Relaxed structures: P3121 BaZnO2(10-10) on P42/mnm TiO2(110)

1 cell of BaZnO2(10-10) on 2 of TiO2(110), with [1-210] along [001]; the film is strained by +0.9% and −3.2% in the plane and +1.2% along its normal. The learned potential PET-MAD placed the film on the substrate, for up to three pairs of terminations. DFT then relaxed up to 6 Å on each side of the interface, with the rest of the substrate held and the rest of the film rigid, and the same atoms of each slab alone.

The interface (12 Ba, 72 O, 24 Ti and 12 Zn atoms), relaxed in r2SCAN+rVV10:
120
Lattice="5.9148 0 0 0 6.4877 0 0 0 53.76" pbc="T T F"
O 0.01 6.484 7.11
O 2.968 6.484 7.11
Ti 1.497 0.003 8.172
Ti 4.454 0.003 8.172
O 1.484 2.026 8.238
O 4.441 2.026 8.238
O 1.485 4.46 8.244
O 4.442 4.46 8.244
Ti 0.004 3.245 8.566
Ti 2.961 3.245 8.566
O 0 0.003 9.649
O 2.958 0.003 9.649
O 0 3.242 10.363
O 2.957 3.242 10.363
Ti 0.012 6.487 11.501
Ti 2.969 6.487 11.501
O 1.478 1.298 11.61
O 4.436 1.298 11.61
O 1.478 5.187 11.61
O 4.435 5.187 11.61
Ti 1.478 3.243 11.721
Ti 4.436 3.243 11.721
O 0 3.244 12.897
O 2.957 3.244 12.897
O 0 0 13.601
O 2.957 0 13.601
Ti 1.479 0 14.871
Ti 4.436 0 14.871
O 1.479 1.974 14.871
O 4.436 1.974 14.871
Ti 0 3.244 14.871
Ti 2.957 3.244 14.871
O 1.479 4.514 14.871
O 4.436 4.514 14.871
O 0 0 16.141
O 2.957 0 16.141
O 0 3.244 16.845
O 2.957 3.244 16.845
Ti 0 0 18.115
Ti 2.957 0 18.115
O 1.479 1.27 18.115
O 4.436 1.27 18.115
Ti 1.479 3.244 18.115
Ti 4.436 3.244 18.115
O 1.479 5.218 18.115
O 4.436 5.218 18.115
O 0 3.244 19.385
O 2.957 3.244 19.385
O 0 0 20.089
O 2.957 0 20.089
Ti 4.414 0.001 21.34
Ti 5.863 3.237 21.313
Ti 1.4 0.002 21.416
O 1.478 1.98 21.359
O 4.425 1.977 21.358
Ti 2.9 3.253 21.356
O 1.466 4.509 21.361
O 4.438 4.511 21.36
O 5.911 0.019 22.623
O 2.952 6.476 22.653
O 5.909 3.211 23.316
O 2.946 3.262 23.333
Ti 4.418 3.169 24.513
O 4.398 1.279 24.63
Ti 1.388 3.286 24.614
O 1.461 5.223 24.641
Ti 2.935 6.437 24.557
O 1.528 1.296 24.708
O 4.429 5.193 24.665
Ti 0.022 0.102 24.863
O 5.907 3.305 25.836
O 2.96 3.277 25.956
O 2.978 6.391 26.601
O 5.866 6.48 26.613
Zn 4.403 5 26.727
Zn 2.746 1.701 27.063
Ba 1.401 4.623 27.852
O 4.84 4.488 28.484
O 2.518 2.155 28.888
Ba 4.294 0.26 29.605
Zn 3.78 3.492 29.68
O 2.475 4.901 30.294
O 4.633 2.687 31.184
Ba 1.341 2.426 31.351
Zn 1.559 5.665 31.785
O 5.737 6.467 31.773
O 2.771 0.535 32.617
Zn 4.513 1.336 32.626
Ba 4.288 4.58 33.02
O 1.665 4.292 33.25
O 5.392 2.128 34.133
Ba 1.264 0.255 34.774
Zn 0.807 3.5 34.771
O 5.386 4.865 35.41
O 1.665 2.704 36.291
Ba 4.289 2.414 36.525
Zn 4.51 5.659 36.919
O 2.77 6.459 36.924
O 5.728 0.535 37.757
Zn 1.556 1.336 37.766
Ba 1.331 4.58 38.161
O 4.622 4.292 38.39
O 2.434 2.128 39.274
Ba 4.222 0.255 39.914
Zn 3.765 3.5 39.912
O 2.428 4.865 40.551
O 4.609 2.687 41.423
Ba 1.327 2.404 41.658
Zn 1.562 5.65 42.07
O 5.738 6.469 42.083
O 2.761 0.523 42.917
Zn 4.491 1.329 42.904
Ba 4.306 4.575 43.298
O 1.65 4.276 43.501
O 5.335 2.073 44.455
Ba 1.18 0.232 45.061
Zn 0.862 3.487 45.077
O 5.396 4.767 45.703
O 1.95 2.426 46.207
Ba 4.273 2.772 46.676

The strained slab of P3121 BaZnO2(10-10) alone (12 Ba, 24 O and 12 Zn atoms), relaxed in r2SCAN+rVV10:
48
Lattice="5.9148 0 0 0 6.4877 0 0 0 33.6" pbc="T T F"
O 2.573 6.144 6.781
Zn 4.359 5.956 7.088
O 5.755 0.508 7.763
Zn 1.65 0.96 7.754
Ba 1.199 4.297 7.934
O 4.64 4.459 8.364
O 2.333 2.121 9.067
Zn 3.701 3.494 9.683
Ba 4.193 0.263 9.896
O 2.28 4.844 10.34
O 4.505 2.72 11.271
Ba 1.264 2.446 11.508
Zn 1.506 5.665 11.891
O 5.692 6.486 11.993
O 2.708 0.555 12.751
Zn 4.45 1.355 12.759
Ba 4.226 4.599 13.154
O 1.603 4.312 13.383
O 5.329 2.148 14.267
Ba 1.202 0.275 14.907
Zn 0.745 3.519 14.905
O 5.323 4.884 15.544
O 1.602 2.724 16.424
Ba 4.226 2.434 16.659
Zn 4.448 5.678 17.052
O 2.707 6.479 17.058
O 5.665 0.555 17.891
Zn 1.493 1.355 17.9
Ba 1.268 4.599 18.294
O 4.56 4.312 18.524
O 2.372 2.148 19.407
Ba 4.159 0.275 20.048
Zn 3.702 3.519 20.046
O 2.366 4.884 20.684
O 4.547 2.707 21.556
Ba 1.264 2.423 21.791
O 5.676 0 22.217
Zn 1.5 5.669 22.203
Zn 4.429 1.349 23.037
O 2.698 0.542 23.051
Ba 4.244 4.595 23.432
O 1.588 4.296 23.635
O 5.272 2.092 24.589
Ba 1.118 0.252 25.194
Zn 0.8 3.506 25.21
O 5.333 4.787 25.836
O 1.887 2.446 26.34
Ba 4.21 2.792 26.81

The interface (12 Ba, 72 O, 24 Ti and 12 Zn atoms), relaxed in r2SCAN+rVV10:
120
Lattice="5.9148 0 0 0 6.4877 0 0 0 53.76" pbc="T T F"
O 0.01 6.484 7.204
O 2.968 6.484 7.204
Ti 1.497 0.003 8.266
Ti 4.454 0.003 8.266
O 1.484 2.026 8.332
O 4.441 2.026 8.332
O 1.485 4.46 8.338
O 4.442 4.46 8.338
Ti 0.004 3.245 8.66
Ti 2.961 3.245 8.66
O 0 0.003 9.743
O 2.958 0.003 9.743
O 0 3.242 10.457
O 2.957 3.242 10.457
Ti 0.012 6.487 11.595
Ti 2.969 6.487 11.595
O 1.478 1.298 11.704
O 4.436 1.298 11.704
O 1.478 5.187 11.703
O 4.435 5.187 11.703
Ti 1.478 3.243 11.815
Ti 4.436 3.243 11.815
O 0 3.244 12.991
O 2.957 3.244 12.991
O 0 0 13.695
O 2.957 0 13.695
Ti 1.479 0 14.965
Ti 4.436 0 14.965
O 1.479 1.974 14.965
O 4.436 1.974 14.965
Ti 0 3.244 14.965
Ti 2.957 3.244 14.965
O 1.479 4.514 14.965
O 4.436 4.514 14.965
O 0 0 16.235
O 2.957 0 16.235
O 0 3.244 16.939
O 2.957 3.244 16.939
Ti 0 0 18.209
Ti 2.957 0 18.209
O 1.479 1.27 18.209
O 4.436 1.27 18.209
Ti 1.479 3.244 18.209
Ti 4.436 3.244 18.209
O 1.479 5.218 18.209
O 4.436 5.218 18.209
O 0 3.244 19.479
O 2.957 3.244 19.479
O 0 0 20.183
O 2.957 0 20.183
Ti 4.422 0.011 21.348
O 4.433 4.511 21.422
Ti 1.344 0.008 21.522
O 1.481 1.974 21.515
O 4.42 1.971 21.485
Ti 2.948 3.265 21.511
Ti 5.894 3.256 21.465
O 1.468 4.51 21.457
O 2.971 6.412 22.696
O 5.894 6.464 22.71
O 5.857 3.33 23.444
O 2.98 3.362 23.483
Ti 2.978 0.037 24.451
Ti 1.382 3.298 24.615
O 1.543 1.288 24.684
O 4.382 1.277 24.817
O 1.514 5.292 24.95
Ti 4.376 3.281 24.97
O 4.359 5.305 25.127
Ti 0.016 0.125 25.176
O 0.026 3.204 25.936
O 2.863 3.11 26.098
O 0.303 0.421 26.882
Zn 1.684 2.085 27.462
Ba 2.293 5.211 27.651
O 0.815 3.354 28.622
O 2.646 1.119 28.844
Ba 5.222 1.091 29.326
Zn 5.518 4.289 29.756
O 3.761 5.005 29.785
Zn 2.521 6.4 30.511
O 0.745 5.721 30.558
Ba 2.272 3.108 30.934
O 5.572 2.927 31.252
O 3.374 0.762 31.995
Zn 4.687 2.103 32.714
Ba 5.144 5.346 32.716
O 3.35 3.467 33.353
O 5.544 1.307 34.233
Ba 2.253 1.017 34.468
Zn 2.475 4.262 34.861
O 0.734 5.062 34.867
O 3.692 5.626 35.7
Zn 5.435 6.426 35.709
Ba 5.21 3.183 36.103
O 2.587 2.895 36.333
O 0.399 0.731 37.216
Zn 1.729 2.103 37.855
Ba 2.186 5.346 37.857
O 0.393 3.467 38.493
O 2.586 1.307 39.374
Ba 5.211 1.017 39.608
Zn 5.432 4.262 40.002
O 3.691 5.062 40.007
O 0.735 5.626 40.841
Zn 2.477 6.426 40.85
Ba 2.253 3.183 41.244
O 5.544 2.895 41.474
O 3.439 0.734 42.323
Ba 5.108 5.257 42.9
Zn 4.629 2.161 43.022
O 3.265 3.541 43.578
O 5.531 1.665 44.681
Ba 2.267 1.098 44.801
O 0.721 5.247 45.103
Zn 2.4 4.298 45.265
Zn 5.295 0.039 45.569
O 3.747 5.63 45.898
O 2.612 2.848 46.485
Ba 5.062 3.438 46.583

The strained slab of P3121 BaZnO2(10-10) alone (12 Ba, 24 O and 12 Zn atoms), relaxed in r2SCAN+rVV10:
48
Lattice="5.9148 0 0 0 6.4877 0 0 0 33.6" pbc="T T F"
O 0.476 0.597 7.066
Ba 2.262 5.502 7.408
Zn 1.355 2.071 7.714
O 0.753 3.726 8.286
O 2.601 1.332 9.017
Ba 5.117 0.981 9.351
O 3.716 5.115 9.625
Zn 5.461 4.311 9.667
Zn 2.444 6.459 10.497
O 0.724 5.675 10.586
Ba 2.252 3.24 10.869
O 5.506 2.935 11.123
O 3.355 0.759 11.989
Zn 4.662 2.126 12.656
Ba 5.119 5.369 12.659
O 3.326 3.49 13.295
O 5.519 1.33 14.176
Ba 2.229 1.04 14.41
Zn 2.45 4.285 14.804
O 0.71 5.085 14.809
O 3.668 5.649 15.643
Zn 5.41 6.449 15.652
Ba 5.186 3.206 16.046
O 2.562 2.918 16.276
O 0.374 0.754 17.159
Zn 1.705 2.126 17.797
Ba 2.162 5.369 17.799
O 0.368 3.49 18.436
O 2.562 1.33 19.316
Ba 5.186 1.04 19.551
Zn 5.408 4.285 19.945
O 3.667 5.085 19.95
O 0.71 5.649 20.783
Zn 2.453 6.449 20.792
Ba 2.228 3.206 21.186
O 5.52 2.918 21.416
O 3.415 0.757 22.265
Ba 5.083 5.28 22.842
Zn 4.604 2.184 22.965
O 3.24 3.564 23.52
O 5.506 1.688 24.623
Ba 2.243 1.121 24.744
O 0.697 5.27 25.046
Zn 2.375 4.321 25.207
Zn 5.271 0.062 25.512
O 3.722 5.653 25.841
O 2.587 2.871 26.427
Ba 5.037 3.462 26.526

The interface (12 Ba, 72 O, 24 Ti and 12 Zn atoms), relaxed in r2SCAN+rVV10:
120
Lattice="5.9148 0 0 0 6.4877 0 0 0 53.76" pbc="T T F"
O 0.01 6.484 7.057
O 2.968 6.484 7.057
Ti 1.497 0.003 8.119
Ti 4.454 0.003 8.119
O 1.484 2.026 8.185
O 4.441 2.026 8.185
O 1.485 4.46 8.191
O 4.442 4.46 8.191
Ti 0.004 3.245 8.512
Ti 2.961 3.245 8.512
O 0 0.003 9.595
O 2.958 0.003 9.595
O 0 3.242 10.309
O 2.957 3.242 10.309
Ti 0.012 6.487 11.447
Ti 2.969 6.487 11.447
O 1.478 1.298 11.556
O 4.436 1.298 11.556
O 1.478 5.187 11.556
O 4.435 5.187 11.556
Ti 1.478 3.243 11.668
Ti 4.436 3.243 11.668
O 0 3.244 12.844
O 2.957 3.244 12.844
O 0 0 13.548
O 2.957 0 13.548
Ti 1.479 0 14.818
Ti 4.436 0 14.818
O 1.479 1.974 14.818
O 4.436 1.974 14.818
Ti 0 3.244 14.818
Ti 2.957 3.244 14.818
O 1.479 4.514 14.818
O 4.436 4.514 14.818
O 0 0 16.087
O 2.957 0 16.087
O 0 3.244 16.791
O 2.957 3.244 16.791
Ti 0 0 18.061
Ti 2.957 0 18.061
O 1.479 1.27 18.061
O 4.436 1.27 18.061
Ti 1.479 3.244 18.061
Ti 4.436 3.244 18.061
O 1.479 5.218 18.061
O 4.436 5.218 18.061
O 0 3.244 19.331
O 2.957 3.244 19.331
O 0 0 20.035
O 2.957 0 20.035
Ti 4.439 0.002 21.233
O 1.476 1.971 21.317
O 4.451 1.969 21.304
Ti 3.008 3.24 21.332
Ti 0.053 3.251 21.298
O 1.487 4.514 21.311
O 4.439 4.517 21.298
Ti 1.587 0.003 21.357
O 2.965 0.012 22.564
O 5.909 6.457 22.586
O 2.983 3.238 23.279
O 5.914 3.272 23.273
Ti 5.912 6.429 24.369
O 1.411 1.246 24.62
Ti 1.515 3.208 24.615
Ti 4.494 3.321 24.551
O 1.466 5.234 24.732
O 4.427 5.243 24.714
O 4.518 1.238 24.785
Ti 2.923 0.066 24.942
O 2.979 3.188 25.807
O 0.038 3.259 25.818
O 2.808 0.192 26.707
Ba 4.675 1.76 27.504
O 0.118 6.123 27.821
Ba 1.937 4.315 27.89
Zn 1.64 0.716 28.304
O 0.829 2.293 29.041
O 2.679 6.386 29.752
O 3.857 3.61 30.241
Ba 5.302 5.985 30.212
Zn 5.611 2.862 30.502
Zn 2.613 4.965 31.166
O 0.884 4.192 31.385
Ba 2.39 1.778 31.593
O 5.624 1.48 31.918
O 3.431 5.736 32.773
Zn 4.761 0.62 33.411
Ba 5.218 3.863 33.413
O 3.425 1.985 34.05
O 5.618 6.312 34.93
Ba 2.328 6.022 35.164
Zn 2.549 2.779 35.558
O 0.809 3.579 35.564
O 3.767 4.143 36.397
Zn 5.509 4.943 36.406
Ba 5.285 1.7 36.8
O 2.661 1.412 37.03
O 0.473 5.736 37.913
Zn 1.804 0.62 38.551
Ba 2.261 3.863 38.554
O 0.467 1.985 39.19
O 2.661 6.312 40.071
Ba 5.285 6.022 40.305
Zn 5.507 2.779 40.699
O 3.766 3.579 40.704
O 0.81 4.143 41.538
Zn 2.554 4.949 41.569
Ba 2.317 1.68 41.975
O 5.541 1.413 42.19
O 3.327 5.775 43.114
Ba 5.236 3.857 43.597
Zn 4.744 0.626 43.778
O 3.383 2 44.412
O 5.683 6.189 45.121
Ba 2.253 6.303 45.546
Zn 2.702 3.158 45.721
O 0.906 3.652 45.705
Zn 5.411 4.659 46.382
O 3.632 4.459 46.683

The strained slab of P3121 BaZnO2(10-10) alone (12 Ba, 24 O and 12 Zn atoms), relaxed in r2SCAN+rVV10:
48
Lattice="5.9148 0 0 0 6.4877 0 0 0 33.6" pbc="T T F"
Ba 5.241 1.323 6.799
O 2.888 1.693 7.207
O 0.455 5.821 7.767
Zn 1.847 0.627 8.387
Ba 2.137 3.874 8.432
O 0.373 2.032 8.997
O 2.625 6.335 9.969
Ba 5.276 6.024 10.172
Zn 5.449 2.783 10.549
O 3.72 3.596 10.547
O 0.791 4.132 11.362
Zn 2.527 4.957 11.404
Ba 2.3 1.714 11.803
O 5.58 1.429 12.027
O 3.413 5.737 12.909
Zn 4.743 0.621 13.547
Ba 5.2 3.864 13.549
O 3.407 1.985 14.186
O 5.6 6.313 15.066
Ba 2.31 6.023 15.3
Zn 2.531 2.78 15.694
O 0.791 3.58 15.7
O 3.749 4.144 16.533
Zn 5.491 4.944 16.542
Ba 5.267 1.701 16.936
O 2.643 1.413 17.166
O 0.455 5.737 18.049
Zn 1.786 0.621 18.688
Ba 2.243 3.864 18.69
O 0.449 1.985 19.326
O 2.643 6.313 20.207
Ba 5.267 6.023 20.441
Zn 5.489 2.78 20.835
O 3.748 3.58 20.84
O 0.791 4.144 21.674
Zn 2.536 4.949 21.705
Ba 2.299 1.681 22.111
O 5.523 1.414 22.326
O 3.309 5.776 23.25
Ba 5.218 3.858 23.733
Zn 4.726 0.627 23.914
O 3.365 2 24.548
O 5.665 6.19 25.257
Ba 2.235 6.303 25.682
O 0.888 3.653 25.841
Zn 2.684 3.159 25.857
Zn 5.393 4.66 26.518
O 3.614 4.46 26.819
